Relaxed point defects in C6Si8O7 (P-31m)

Each is one defect in a periodic cell, named by the atoms that it adds and removes. Nearby atoms may have rearranged, and its site needn't be the most stable one. Unless it was free, the lattice is the bulk crystal's, which may come from another functional.

One C vacancy (C23O28Si32, charge -3, atomic moments summing to 0.5 μB), loosely relaxed in r2SCAN:
83
Lattice="0 0 10.5434 10.6463 0 0 5.3231 9.22 0" pbc="T T T"
C 10.615 0.049 0.793
C 7.932 1.5 0.816
C 2.64 1.572 0.826
C 5.317 3.078 0.846
C 2.688 4.625 0.795
C 8.015 4.59 0.781
C 10.634 6.122 0.826
C 7.967 7.698 0.847
C 13.301 7.679 0.848
C 10.614 9.208 0.797
C 5.345 6.162 0.859
Si 1.716 0.053 1.439
Si 4.406 1.532 1.439
Si 7.129 3.085 1.424
Si 4.422 4.628 1.439
Si 7.147 6.107 1.436
Si 12.412 6.104 1.433
Si 9.759 7.657 1.435
Si 15.092 7.728 1.442
Si 12.385 9.216 1.43
Si 9.766 1.735 1.528
Si 12.23 3.163 1.53
Si 9.925 4.237 1.493
O 1.495 0.024 3.088
O 4.539 1.321 3.089
O 7.226 3.285 3.074
O 9.551 4.596 3.149
O 4.268 4.67 3.087
O 7.25 5.94 3.08
O 12.569 5.928 3.084
O 4.562 7.84 3.089
O 9.87 7.882 3.087
O 12.16 9.213 3.083
O 9.752 1.247 3.179
O 2.056 3.259 3.185
Si 2.74 4.631 3.683
Si 8.019 4.607 3.657
Si 10.63 9.213 3.662
Si 15.928 9.191 3.676
O 7.902 4.645 5.26
O 2.806 4.721 5.28
O 5.33 9.088 5.274
O 10.633 9.218 5.267
Si 5.312 0.003 6.864
Si 7.903 4.619 6.851
Si 2.738 4.697 6.867
Si 5.35 9.137 6.863
O 0.885 1.181 7.409
O 8.558 3.24 7.405
O 11.86 4.809 7.412
O 6.05 1.34 7.454
O 3.421 3.321 7.461
O 6.379 4.685 7.464
O 8.734 5.909 7.454
O 3.552 5.979 7.484
O 6.063 7.795 7.479
O 11.426 7.917 7.456
O 9.108 9.2 7.456
O 14.463 9.212 7.459
Si 8.892 3.088 9.049
Si 3.559 0.006 9.109
Si 8.902 0.017 9.108
Si 6.205 1.527 9.104
Si 11.51 1.554 9.052
Si 3.518 3.102 9.111
Si 6.235 4.622 9.119
Si 11.539 4.594 9.053
Si 3.551 6.131 9.135
Si 8.871 6.104 9.106
Si 6.195 7.7 9.13
Si 11.518 7.694 9.107
C 10.646 3.082 9.358
C 2.651 1.542 9.699
C 7.984 1.544 9.693
C 5.317 3.078 9.708
C 7.995 4.595 9.75
C 10.653 6.143 9.699
C 7.987 7.679 9.708
C 13.31 7.69 9.712
C 5.32 0.004 9.764
C 10.647 0.02 9.761
C 13.299 4.615 9.762
C 5.33 6.151 9.75

One interstitial Si atom (C24O28Si33, charge +2), loosely relaxed in r2SCAN:
85
Lattice="0 0 10.5434 10.6463 0 0 5.3231 9.22 0" pbc="T T T"
C 2.665 1.52 0.759
C 7.985 1.527 0.829
C 2.681 4.593 0.8
C 7.992 4.595 0.789
C 5.34 6.135 0.826
C 10.652 6.119 0.825
C 5.321 9.213 0.8
C 10.647 9.191 0.802
C 5.33 3.055 0.868
C 10.656 3.057 0.866
C 7.986 7.67 0.865
C 13.314 7.665 0.903
Si 1.76 0.006 1.375
Si 7.077 0.005 1.446
Si 4.431 1.493 1.369
Si 9.755 1.512 1.444
Si 1.811 3.062 1.375
Si 4.444 4.61 1.442
Si 12.424 6.092 1.447
Si 4.476 7.68 1.449
Si 9.777 7.656 1.439
Si 7.124 3.083 1.462
Si 9.737 4.595 1.463
Si 7.119 6.103 1.464
O 6.781 0.116 3.084
O 1.598 0.301 3.114
O 4.255 1.202 3.108
O 9.835 1.323 3.095
O 2.155 3.054 3.113
O 7.216 3.272 3.096
O 4.241 4.636 3.093
O 9.526 4.586 3.096
O 12.47 5.785 3.086
O 7.234 5.927 3.097
O 9.902 7.824 3.09
O 4.719 7.874 3.087
Si 10.6 0.035 3.71
Si 2.744 4.613 3.71
Si 7.992 4.594 3.7
Si 10.631 9.13 3.711
Si 2.673 1.521 4.133
O 0.044 0.018 5.279
O 5.272 0.006 5.278
O 2.682 4.535 5.277
O 7.991 4.594 5.28
Si 2.674 4.595 6.88
Si 7.99 4.593 6.865
Si 5.323 9.205 6.881
Si 10.653 9.198 6.881
O 6.072 1.316 7.463
O 11.386 1.331 7.451
O 3.469 3.282 7.451
O 8.774 3.277 7.464
O 6.459 4.573 7.465
O 11.79 4.569 7.46
O 8.739 5.93 7.463
O 14.057 5.937 7.465
O 6.112 7.893 7.459
O 11.445 7.889 7.467
O 9.119 9.166 7.452
O 14.439 9.175 7.465
Si 0.875 1.512 9.08
Si 6.209 1.505 9.096
Si 3.559 3.073 9.08
Si 8.868 3.079 9.095
Si 6.243 4.59 9.096
Si 11.558 4.593 9.093
Si 3.544 6.114 9.103
Si 8.863 6.11 9.094
Si 6.208 7.681 9.092
Si 11.533 7.682 9.105
Si 8.893 9.191 9.08
Si 14.22 9.2 9.103
C 2.668 1.519 9.65
C 7.993 1.52 9.701
C 5.331 3.051 9.728
C 10.658 3.059 9.726
C 5.332 6.129 9.699
C 10.651 6.128 9.698
C 7.987 7.669 9.726
C 13.316 7.666 9.75
C 2.672 4.583 9.763
C 7.993 4.593 9.764
C 5.337 9.207 9.764
C 10.645 9.205 9.765

One interstitial Si atom (C24O28Si33, charge +4), loosely relaxed in r2SCAN:
85
Lattice="0 0 10.5434 10.6463 0 0 5.3231 9.22 0" pbc="T T T"
C 8.057 7.917 0.641
C 10.63 0.059 0.844
C 7.977 1.613 0.848
C 7.997 4.693 0.778
C 13.292 7.753 0.84
C 5.314 0.092 0.866
C 10.646 3.124 0.85
C 5.323 3.152 0.881
C 13.31 4.687 0.851
C 5.33 6.232 0.896
C 10.653 6.188 0.87
C 2.658 1.661 1.084
Si 1.709 0.124 1.544
Si 7.106 0.079 1.474
Si 9.753 1.6 1.494
Si 7.104 3.173 1.471
Si 4.408 4.672 1.529
Si 9.743 4.662 1.477
Si 7.11 6.159 1.464
Si 12.445 6.201 1.516
Si 9.855 7.728 1.501
Si 15.05 7.761 1.518
Si 4.476 1.659 1.627
Si 12.4 3.22 1.574
O 9.917 1.365 3.116
O 7.193 3.375 3.091
O 4.169 4.628 3.145
O 9.524 4.621 3.099
O 7.309 6.05 3.069
O 12.57 6.04 3.142
O 9.831 7.957 3.106
O 6.84 9.125 3.14
O 12.228 9.203 3.086
O 4.654 1.378 3.218
O 12.442 3.408 3.192
O 15.133 7.929 3.15
Si 5.397 0.005 3.715
Si 10.621 0.013 3.702
Si 7.999 4.668 3.698
Si 13.288 4.696 3.768
O 0.074 0.056 5.306
O 2.682 4.642 5.345
O 7.929 4.661 5.273
O 10.854 9.122 5.275
Si 7.932 4.586 6.844
Si 10.663 9.144 6.823
Si 5.309 9.164 6.842
Si 2.644 4.581 6.914
O 8.998 9.055 7.052
O 8.704 5.941 7.43
O 6.263 7.823 7.449
O 9.207 0.021 7.52
O 5.919 1.282 7.502
O 8.719 3.277 7.459
O 6.415 4.599 7.487
O 11.755 4.627 7.507
O 3.456 5.88 7.532
O 11.334 7.846 7.52
O 1.239 0.907 7.628
O 3.317 3.207 7.559
Si 7.697 8.736 7.834
Si 6.14 1.494 9.114
Si 8.816 3.056 9.088
Si 6.192 4.531 9.111
Si 11.518 4.571 9.127
Si 8.859 6.03 9.055
Si 11.501 7.631 9.131
Si 3.501 3.077 9.185
Si 14.107 6.055 9.159
Si 14.155 9.194 9.158
Si 0.877 1.465 9.309
Si 5.995 7.55 9.255
C 7.853 7.616 9.515
C 7.937 1.515 9.717
C 10.605 3.03 9.709
C 13.281 7.642 9.723
C 5.28 3.025 9.765
C 7.95 4.581 9.767
C 13.241 4.567 9.839
C 5.236 6.026 9.786
C 10.598 6.117 9.754
C 10.695 9.163 9.811
C 15.912 9.159 9.818
C 2.632 1.536 9.965
Si 8.941 9.211 10.034

One interstitial Si atom (C24O28Si33, charge -2), loosely relaxed in r2SCAN:
85
Lattice="0 0 10.5434 10.6463 0 0 5.3231 9.22 0" pbc="T T T"
C 5.301 0.004 0.716
C 2.659 1.528 0.731
C 7.975 4.59 0.73
C 7.977 7.673 0.688
C 0.014 0.001 0.823
C 5.317 3.091 0.756
C 10.636 3.062 0.816
C 13.291 4.606 0.761
C 10.636 6.137 0.785
C 5.302 6.165 0.818
C 7.965 1.522 0.852
C 13.283 7.685 0.903
Si 4.445 1.535 1.356
Si 1.785 3.054 1.41
Si 7.09 3.066 1.412
Si 4.409 4.614 1.406
Si 9.731 4.602 1.401
Si 7.106 6.127 1.373
Si 12.409 6.128 1.442
Si 9.755 7.707 1.371
Si 7 0.004 1.523
Si 9.753 1.512 1.475
Si 15.087 7.741 1.498
Si 7.136 9.193 1.535
O 4.61 1.505 2.958
O 7.199 3.231 3.048
O 4.184 4.626 3.049
O 9.503 4.586 3.039
O 7.171 5.815 2.993
O 9.903 7.836 2.984
O 6.642 0.046 3.078
O 9.75 1.416 3.1
O 1.914 3.252 3.053
O 12.497 5.886 3.073
O 15.19 7.996 3.108
Si 7.97 4.547 3.624
Si 2.657 4.585 3.645
Si 4.961 0.075 3.793
Si 10.581 0.143 3.837
Si 7.395 8.646 3.82
O 3.388 0.162 4.506
O 7.974 4.543 5.218
O 13.307 4.624 5.24
O 5.69 0.017 5.264
O 9.978 0.177 5.355
Si 5.428 0.008 6.811
Si 7.98 4.564 6.806
Si 13.294 4.637 6.829
Si 10.389 0.043 6.87
O 3.874 0.005 7.366
O 11.241 1.336 7.441
O 6.137 1.353 7.45
O 8.713 3.233 7.431
O 3.44 3.326 7.403
O 6.45 4.632 7.402
O 11.763 4.591 7.421
O 8.788 5.869 7.376
O 5.915 7.948 7.404
O 14.023 5.97 7.451
O 11.467 7.886 7.458
O 14.253 9.204 7.589
Si 3.526 3.092 9.038
Si 6.216 4.626 9.044
Si 8.852 6.124 9.012
Si 6.162 7.725 9.035
Si 8.89 9.216 8.986
Si 6.193 1.522 9.078
Si 11.486 1.51 9.068
Si 8.839 3.072 9.078
Si 11.536 4.606 9.065
Si 14.155 6.144 9.098
Si 11.514 7.71 9.091
Si 14.17 9.216 9.211
C 2.647 1.533 9.592
C 5.313 3.091 9.639
C 7.971 7.674 9.55
C 5.296 0.007 9.702
C 7.955 1.541 9.747
C 10.63 3.072 9.684
C 7.973 4.609 9.701
C 13.29 4.604 9.728
C 10.631 6.142 9.658
C 5.302 6.161 9.671
C 10.638 0.004 9.789
C 13.276 7.677 9.781

One interstitial Si atom (C24O28Si33, charge -1, atomic moments summing to 0.4 μB), loosely relaxed in r2SCAN:
85
Lattice="0 0 10.5434 10.6463 0 0 5.3231 9.22 0" pbc="T T T"
C 5.314 0.005 0.713
C 2.676 1.549 0.696
C 7.986 4.602 0.742
C 8.002 7.664 0.651
C 0.021 0 0.837
C 5.328 3.097 0.765
C 10.643 3.064 0.82
C 13.306 4.614 0.753
C 10.649 6.135 0.781
C 5.318 6.163 0.823
C 7.971 1.531 0.901
C 13.291 7.686 0.906
Si 4.462 1.538 1.351
Si 1.798 3.073 1.392
Si 7.095 3.092 1.431
Si 4.416 4.617 1.412
Si 9.739 4.606 1.41
Si 7.124 6.14 1.374
Si 12.418 6.123 1.441
Si 9.774 7.702 1.351
Si 7.179 9.2 1.393
Si 9.768 1.516 1.482
Si 15.089 7.718 1.487
Si 12.327 9.219 1.525
O 4.573 1.464 2.961
O 1.938 3.223 3.039
O 9.514 4.58 3.049
O 7.256 5.951 3.02
O 9.815 7.838 2.971
O 9.836 1.366 3.116
O 7.167 3.323 3.061
O 4.186 4.63 3.05
O 12.482 5.863 3.068
O 15.157 7.929 3.114
O 11.933 9.207 3.08
Si 2.658 4.572 3.645
Si 7.984 4.613 3.638
Si 7.359 8.918 3.684
Si 4.968 0.041 3.776
Si 10.469 0.04 3.88
O 3.335 0.122 4.528
O 7.979 4.586 5.228
O 13.303 4.613 5.235
O 5.641 0.01 5.26
O 9.945 0.072 5.389
Si 5.435 0.006 6.816
Si 7.98 4.568 6.817
Si 13.299 4.637 6.824
Si 10.361 0.022 6.91
O 3.877 0.01 7.356
O 11.226 1.318 7.434
O 8.692 3.225 7.444
O 3.462 3.335 7.396
O 11.77 4.57 7.42
O 6.452 4.654 7.413
O 8.805 5.863 7.383
O 14.017 5.979 7.447
O 5.891 7.928 7.415
O 6.156 1.344 7.456
O 11.47 7.881 7.456
O 8.904 0.004 7.618
Si 3.533 3.094 9.026
Si 8.862 6.117 9.013
Si 6.157 7.712 9.04
Si 8.894 9.218 8.97
Si 6.195 1.517 9.085
Si 11.483 1.513 9.059
Si 8.832 3.073 9.09
Si 6.217 4.621 9.052
Si 11.54 4.599 9.059
Si 14.153 6.139 9.092
Si 11.517 7.703 9.086
Si 14.158 9.218 9.239
C 7.972 7.672 9.534
C 2.648 1.535 9.571
C 5.313 3.085 9.646
C 5.297 -0.001 9.698
C 10.626 3.068 9.686
C 7.972 4.614 9.712
C 13.294 4.6 9.722
C 10.636 6.137 9.656
C 5.303 6.155 9.682
C 10.64 0 9.798
C 7.955 1.544 9.784
C 13.278 7.67 9.785

One interstitial C atom (C25O28Si32, charge +2), loosely relaxed in r2SCAN:
85
Lattice="0 0 10.5434 10.6463 0 0 5.3231 9.22 0" pbc="T T T"
C 15.223 9.219 0.448
C 0.663 0.002 0.589
C 5.287 0 0.797
C 2.719 1.59 0.83
C 10.616 3.034 0.796
C 5.281 3.126 0.825
C 7.941 4.615 0.779
C 13.262 4.604 0.779
C 10.603 6.094 0.824
C 5.293 6.184 0.796
C 8.039 7.63 0.828
C 7.823 1.593 0.874
C 13.147 7.626 0.873
Si 9.581 1.609 1.425
Si 4.362 4.629 1.44
Si 9.686 4.59 1.44
Si 14.904 7.609 1.426
Si 4.481 1.556 1.46
Si 7.018 3.149 1.47
Si 12.405 3.082 1.454
Si 7.082 6.136 1.455
Si 12.34 6.071 1.47
Si 9.802 7.666 1.461
Si 12.326 9.219 1.491
Si 2.074 0.002 1.635
O 9.935 1.287 2.981
O 4.613 7.931 2.982
O 4.532 1.325 3.089
O 1.883 3.258 3.083
O 7.149 3.323 3.098
O 9.483 4.568 3.071
O 4.158 4.652 3.07
O 12.473 5.898 3.098
O 7.208 5.962 3.084
O 9.854 7.897 3.09
O 12.152 9.218 3.123
O 1.592 -0.001 3.189
Si 0.015 -0.001 3.686
Si 5.296 0.001 3.71
Si 7.957 4.625 3.69
Si 13.279 4.594 3.69
O 5.29 0.002 5.288
O 10.527 0.002 5.282
O 2.664 4.591 5.27
O 7.987 4.625 5.27
Si 13.307 4.613 6.85
Si 0.049 0.001 6.876
Si 5.321 0.001 6.869
Si 7.983 4.608 6.85
O 0.856 1.33 7.41
O 11.774 4.589 7.45
O 6.179 7.89 7.41
O 3.792 0.001 7.473
O 6.094 1.324 7.469
O 3.44 3.299 7.464
O 8.721 3.265 7.456
O 6.451 4.634 7.45
O 8.762 5.922 7.464
O 14.044 5.956 7.456
O 11.415 7.895 7.468
O 14.598 9.219 7.722
Si 1.015 1.632 9.008
Si 6.339 7.589 9.008
Si 3.615 0.001 9.103
Si 6.193 1.527 9.097
Si 3.588 3.124 9.091
Si 8.852 3.09 9.083
Si 6.248 4.609 9.08
Si 11.573 4.612 9.079
Si 8.911 6.097 9.09
Si 14.175 6.132 9.083
Si 11.514 7.694 9.097
Si 8.802 0 9.288
C 2.741 1.559 9.73
C 5.345 3.095 9.718
C 10.646 3.055 9.682
C 10.667 6.127 9.719
C 5.324 6.167 9.681
C 8.065 7.663 9.73
C 0.438 0.001 9.779
C 5.345 0.001 9.776
C 7.949 1.574 9.769
C 2.67 4.608 9.759
C 7.992 4.614 9.759
C 13.271 7.647 9.768

One interstitial C atom (C25O28Si32, charge -2), loosely relaxed in r2SCAN:
85
Lattice="0 0 10.5434 10.6463 0 0 5.3231 9.22 0" pbc="T T T"
C 5.304 0 0.718
C 2.68 1.544 0.708
C 8.002 7.677 0.706
C 0.025 0.003 0.848
C 5.336 3.088 0.781
C 10.643 3.063 0.84
C 2.661 4.605 0.772
C 7.981 4.617 0.77
C 10.658 6.131 0.779
C 5.32 6.164 0.843
C 7.971 1.523 0.89
C 13.294 7.701 0.891
Si 9.763 7.686 1.35
Si 4.439 1.533 1.351
Si 1.797 3.048 1.426
Si 7.109 3.086 1.437
Si 4.424 4.616 1.419
Si 9.741 4.606 1.42
Si 12.431 6.137 1.434
Si 7.12 6.173 1.431
Si 9.774 1.499 1.506
Si 15.096 7.728 1.506
Si 7.167 9.218 1.518
Si 6.974 0.003 1.571
O 4.456 1.46 2.962
O 9.788 7.754 2.962
O 6.508 0.006 3.101
O 9.873 1.305 3.124
O 1.915 3.289 3.061
O 7.2 3.3 3.071
O 4.199 4.627 3.06
O 9.523 4.593 3.062
O 7.238 5.929 3.066
O 12.523 5.917 3.067
O 15.183 7.924 3.125
C 7.163 9.213 3.299
Si 0.111 0.001 3.743
Si 2.668 4.61 3.651
Si 7.992 4.607 3.653
Si 9.94 9.218 3.75
O 8.249 9.211 4.22
O 5.253 -0.001 5.24
O 7.997 4.566 5.248
O 13.32 4.647 5.247
O 10.427 0.007 5.323
Si 5.31 -0.001 6.803
Si 7.991 4.574 6.836
Si 13.316 4.641 6.835
Si 10.551 0.004 6.881
O 3.784 0.003 7.401
O 6.093 1.318 7.424
O 3.475 3.337 7.407
O 6.462 4.637 7.435
O 11.787 4.578 7.431
O 8.796 5.877 7.41
O 11.411 7.897 7.423
O 9.051 0.004 7.542
O 11.334 1.326 7.461
O 8.715 3.24 7.464
O 14.04 5.978 7.459
O 6.01 7.901 7.461
Si 3.546 3.092 9.042
Si 8.87 6.125 9.045
Si 8.88 9.218 9.023
Si 6.198 1.503 9.064
Si 11.515 1.514 9.091
Si 8.849 3.074 9.111
Si 6.229 4.618 9.078
Si 11.558 4.598 9.074
Si 14.17 6.142 9.107
Si 6.189 7.708 9.09
Si 11.521 7.71 9.062
Si 14.209 9.219 9.178
C 2.664 1.545 9.599
C 7.986 7.672 9.597
C 5.33 3.076 9.656
C 10.642 3.069 9.703
C 2.664 4.601 9.739
C 7.984 4.615 9.736
C 10.655 6.137 9.655
C 5.317 6.152 9.703
C 13.293 7.687 9.75
C 10.626 9.215 9.701
C 0.02 0.001 9.81
C 7.97 1.53 9.751

One interstitial C atom (C25O28Si32, charge -4), loosely relaxed in r2SCAN:
85
Lattice="0 0 10.5434 10.6463 0 0 5.3231 9.22 0" pbc="T T T"
C 10.629 0.004 0.64
C 2.667 1.542 0.819
C 7.986 1.553 0.814
C 10.656 3.069 0.773
C 7.985 4.61 0.779
C 13.308 4.618 0.779
C 5.333 6.154 0.783
C 7.992 7.692 0.819
C 13.31 7.676 0.812
C 5.352 0.004 0.92
C 5.315 3.06 0.904
C 10.641 6.162 0.89
Si 1.713 0.01 1.343
Si 9.763 1.503 1.38
Si 1.787 3.08 1.42
Si 4.422 4.619 1.434
Si 9.747 4.605 1.428
Si 7.113 6.148 1.419
Si 15.088 7.725 1.382
Si 7.117 3.067 1.462
Si 12.441 6.161 1.459
Si 7.134 0.003 1.593
Si 4.425 1.471 1.587
Si 9.761 7.745 1.572
O 1.452 0.033 2.933
O 9.92 1.352 3.008
O 4.615 7.878 3.009
O 7.217 3.306 3.1
O 12.522 3.3 3.063
O 4.191 4.631 3.081
O 9.517 4.591 3.076
O 7.204 5.93 3.06
O 12.541 5.926 3.098
O 12.594 9.218 3.131
O 4.266 1.281 3.193
O 9.643 7.892 3.182
Si 10.626 0.01 3.671
Si 2.658 4.604 3.667
Si 7.985 4.628 3.667
Si 9.36 9.181 4.281
O 5.406 0.029 5.266
O 10.573 0.024 5.254
O 2.67 4.574 5.261
O 7.994 4.655 5.261
C 7.993 9.066 5.266
Si 6.618 9.178 6.239
Si 5.352 0.02 6.851
Si 2.68 4.603 6.857
Si 8 4.628 6.856
O 1.07 1.278 7.329
O 6.332 7.888 7.335
O 8.713 0.005 7.39
O 8.765 3.305 7.423
O 6.468 4.593 7.447
O 11.794 4.634 7.443
O 3.447 5.923 7.425
O 6.072 1.354 7.516
O 3.459 3.299 7.464
O 8.782 5.929 7.463
O 11.355 7.883 7.515
O 3.884 0.061 7.595
Si 8.848 0.003 8.929
Si 0.911 1.466 8.934
Si 6.224 7.744 8.945
Si 6.222 1.504 9.144
Si 3.549 3.078 9.106
Si 8.867 3.064 9.06
Si 6.239 4.606 9.095
Si 11.561 4.616 9.09
Si 8.872 6.147 9.103
Si 14.191 6.16 9.064
Si 11.538 7.725 9.141
Si 3.621 0.013 9.184
C 10.669 3.056 9.618
C 5.345 6.163 9.634
C 15.953 9.219 9.604
C 2.666 1.541 9.712
C 7.998 1.551 9.712
C 5.328 3.071 9.748
C 2.676 4.617 9.743
C 8.001 4.609 9.744
C 10.652 6.151 9.74
C 7.992 7.689 9.701
C 13.318 7.674 9.707
C 5.353 0.004 9.884

One interstitial C atom (C25O28Si32, charge +1, atomic moments summing to 0.5 μB), loosely relaxed in r2SCAN:
85
Lattice="0 0 10.5434 10.6463 0 0 5.3231 9.22 0" pbc="T T T"
C 15.198 9.218 0.424
C 0.64 0.007 0.615
C 5.301 0 0.801
C 10.622 3.035 0.799
C 5.296 3.131 0.832
C 7.949 4.62 0.787
C 13.272 4.601 0.786
C 10.618 6.09 0.832
C 5.3 6.184 0.799
C 2.751 1.582 0.853
C 7.828 1.602 0.868
C 8.073 7.638 0.853
C 13.15 7.618 0.868
Si 9.598 1.592 1.393
Si 4.373 4.631 1.441
Si 9.697 4.589 1.441
Si 14.92 7.625 1.393
Si 7.019 -0.001 1.481
Si 4.496 1.562 1.461
Si 1.775 3.067 1.454
Si 7.03 3.152 1.467
Si 12.352 6.067 1.467
Si 7.098 6.152 1.455
Si 9.818 7.659 1.461
Si 2.064 0 1.602
O 9.93 1.282 2.964
O 4.608 7.935 2.964
O 4.561 1.329 3.094
O 1.884 3.26 3.088
O 7.16 3.322 3.1
O 4.164 4.643 3.075
O 9.488 4.578 3.075
O 12.483 5.898 3.1
O 7.207 5.959 3.089
O 9.884 7.892 3.094
O 12.17 9.219 3.118
O 6.921 9.219 3.175
Si 0.024 -0.001 3.666
Si 5.316 0 3.708
Si 7.961 4.627 3.69
Si 13.284 4.592 3.69
O 5.303 0.002 5.29
O 10.543 0.001 5.27
O 2.666 4.59 5.273
O 7.989 4.627 5.273
Si 0.041 0 6.872
Si 5.317 0.001 6.874
Si 7.983 4.611 6.856
Si 13.307 4.61 6.856
O 0.841 1.329 7.42
O 6.45 4.624 7.449
O 6.166 7.892 7.421
O 3.79 0.001 7.479
O 6.086 1.325 7.473
O 3.435 3.295 7.466
O 8.727 3.271 7.455
O 11.774 4.599 7.45
O 8.758 5.927 7.466
O 14.05 5.951 7.455
O 11.408 7.896 7.473
O 14.569 9.218 7.685
Si 0.97 1.603 9.039
Si 6.294 7.619 9.04
Si 3.594 0.001 9.113
Si 6.188 1.528 9.105
Si 3.57 3.112 9.099
Si 8.85 3.094 9.087
Si 6.241 4.606 9.083
Si 11.564 4.616 9.083
Si 8.893 6.109 9.098
Si 14.174 6.128 9.088
Si 11.51 7.693 9.105
Si 8.828 0 9.277
C 2.72 1.557 9.73
C 5.334 3.093 9.716
C 10.646 3.07 9.679
C 10.657 6.129 9.716
C 5.324 6.151 9.679
C 8.044 7.664 9.73
C 0.335 0.001 9.763
C 5.337 0.001 9.776
C 7.947 1.572 9.758
C 2.664 4.608 9.76
C 7.987 4.613 9.761
C 13.269 7.649 9.758

One interstitial C atom (C25O28Si32, charge -1, atomic moments summing to 0.5 μB), loosely relaxed in r2SCAN:
85
Lattice="0 0 10.5434 10.6463 0 0 5.3231 9.22 0" pbc="T T T"
C 5.303 0 0.728
C 2.675 1.555 0.724
C 7.999 7.665 0.725
C 0.038 -0.001 0.847
C 5.335 3.089 0.78
C 10.645 3.063 0.832
C 2.664 4.612 0.763
C 7.987 4.607 0.763
C 10.658 6.13 0.78
C 5.322 6.156 0.832
C 7.973 1.522 0.904
C 13.297 7.698 0.904
Si 4.445 1.542 1.357
Si 1.797 3.078 1.416
Si 7.106 3.091 1.441
Si 4.42 4.614 1.422
Si 9.743 4.605 1.422
Si 7.12 6.141 1.416
Si 12.43 6.128 1.441
Si 9.769 7.677 1.357
Si 1.863 0 1.462
Si 6.985 -0.001 1.549
Si 9.782 1.504 1.491
Si 4.46 7.714 1.492
O 4.471 1.455 2.975
O 9.794 7.764 2.976
O 6.522 0.001 3.101
O 9.935 1.315 3.116
O 1.915 3.262 3.057
O 7.188 3.32 3.072
O 4.193 4.62 3.06
O 9.516 4.598 3.06
O 12.513 5.9 3.072
O 7.238 5.957 3.057
O 4.616 7.9 3.116
C 1.87 0.002 3.326
Si 4.816 -0.001 3.701
Si 2.663 4.594 3.655
Si 7.985 4.626 3.655
Si 5.392 9.219 3.774
O 2.882 -0.001 4.174
O 5.253 0.001 5.248
O 7.99 4.589 5.246
O 13.314 4.628 5.246
O 10.397 0 5.338
Si 5.31 0 6.818
Si 7.982 4.582 6.833
Si 13.306 4.637 6.833
Si 10.539 0.001 6.901
O 3.78 0 7.409
O 6.089 1.32 7.433
O 3.462 3.33 7.409
O 6.452 4.642 7.427
O 11.776 4.576 7.428
O 8.785 5.888 7.409
O 11.412 7.899 7.433
O 11.331 1.323 7.461
O 8.705 3.243 7.455
O 14.028 5.977 7.456
O 6.008 7.899 7.461
O 9.039 0.001 7.554
Si 3.55 0 9.031
Si 3.539 3.098 9.042
Si 8.862 6.122 9.041
Si 6.19 1.509 9.071
Si 11.505 1.517 9.089
Si 8.84 3.079 9.1
Si 6.224 4.618 9.066
Si 11.547 4.601 9.067
Si 14.164 6.141 9.1
Si 6.183 7.703 9.09
Si 11.514 7.71 9.071
Si 8.875 0 9.187
C 2.655 1.547 9.614
C 7.978 7.672 9.614
C 5.295 0 9.71
C 5.322 3.08 9.656
C 10.633 3.07 9.698
C 7.977 4.614 9.732
C 13.301 4.605 9.732
C 5.31 6.149 9.698
C 10.645 6.139 9.655
C 0.013 0 9.809
C 7.965 1.534 9.761
C 13.288 7.686 9.761

One interstitial C atom (C25O28Si32, charge -3, atomic moments summing to 0.5 μB), loosely relaxed in r2SCAN:
85
Lattice="0 0 10.5434 10.6463 0 0 5.3231 9.22 0" pbc="T T T"
C 10.628 0.002 0.658
C 2.661 1.539 0.817
C 7.979 1.549 0.814
C 10.652 3.072 0.774
C 7.98 4.607 0.779
C 13.304 4.618 0.779
C 5.328 6.151 0.779
C 7.985 7.687 0.818
C 13.302 7.676 0.813
C 5.339 0.003 0.904
C 5.311 3.06 0.898
C 10.635 6.163 0.891
Si 1.717 0.004 1.354
Si 9.754 1.507 1.374
Si 1.782 3.085 1.418
Si 4.415 4.617 1.433
Si 9.739 4.606 1.431
Si 7.106 6.14 1.418
Si 15.078 7.717 1.376
Si 7.112 3.066 1.462
Si 12.435 6.158 1.46
Si 7.121 0.002 1.587
Si 4.42 1.478 1.561
Si 9.749 7.742 1.556
O 1.477 0.01 2.964
O 9.926 1.35 3.003
O 4.609 7.874 3.004
O 7.222 -0.001 3.13
O 7.211 3.304 3.098
O 12.523 3.293 3.06
O 4.187 4.629 3.078
O 9.512 4.592 3.076
O 7.203 5.931 3.059
O 12.534 5.921 3.097
O 4.257 1.296 3.174
O 9.607 7.909 3.171
Si 10.615 0.004 3.648
Si 7.98 4.624 3.669
Si 13.301 4.601 3.669
Si 9.388 9.207 4.231
O 10.635 0.007 5.233
O 5.346 0.017 5.289
O 2.67 4.566 5.262
O 7.991 4.659 5.262
C 7.991 9.153 5.261
Si 6.593 9.203 6.291
Si 5.367 0.011 6.874
Si 2.683 4.602 6.856
Si 8.003 4.625 6.855
O 1.08 1.292 7.347
O 8.761 0.005 7.393
O 8.771 3.304 7.426
O 6.472 4.595 7.448
O 11.797 4.632 7.446
O 3.451 5.922 7.427
O 6.374 7.905 7.351
O 6.062 1.354 7.52
O 3.46 3.294 7.465
O 8.781 5.932 7.464
O 11.369 7.878 7.517
O 3.859 0.021 7.557
Si 8.861 0.002 8.936
Si 0.916 1.476 8.961
Si 6.235 7.741 8.966
Si 6.23 1.508 9.149
Si 3.554 3.084 9.107
Si 8.871 3.066 9.062
Si 6.246 4.606 9.093
Si 11.568 4.617 9.091
Si 8.877 6.14 9.105
Si 14.195 6.158 9.064
Si 11.55 7.718 9.146
Si 3.619 0.005 9.168
C 10.644 0 9.619
C 10.672 3.059 9.625
C 5.348 6.162 9.632
C 2.675 1.538 9.707
C 8.004 1.548 9.711
C 5.332 3.072 9.748
C 2.68 4.617 9.745
C 8.004 4.606 9.745
C 10.655 6.151 9.744
C 7.998 7.686 9.703
C 13.326 7.676 9.708
C 5.354 0.003 9.865
